Relaxed crystal structures

ScHf3N4 (Pm-3m), relaxed in LDA:
{"group": "Pm-3m", "cell": {"a": 4.454}, "sites": [["Sc", "1a", 0, 0, 0], ["Hf", "3c", 0, 0.5, 0.5], ["N", "1b", 0.5, 0.5, 0.5], ["N", "3d", 0.5, 0, 0]]}
